Relaxed crystal structures

ZrTi2Ni (Cmcm), relaxed in r2SCAN:
{"group": "Cmcm", "cell": {"a": 3.101, "b": 10.341, "c": 8.455}, "sites": [["Zr", "4c", 0, 0.4313, 0.25], ["Ti", "8f", 0, 0.1357, 0.0509], ["Ni", "4c", 0, 0.7197, 0.25]]}
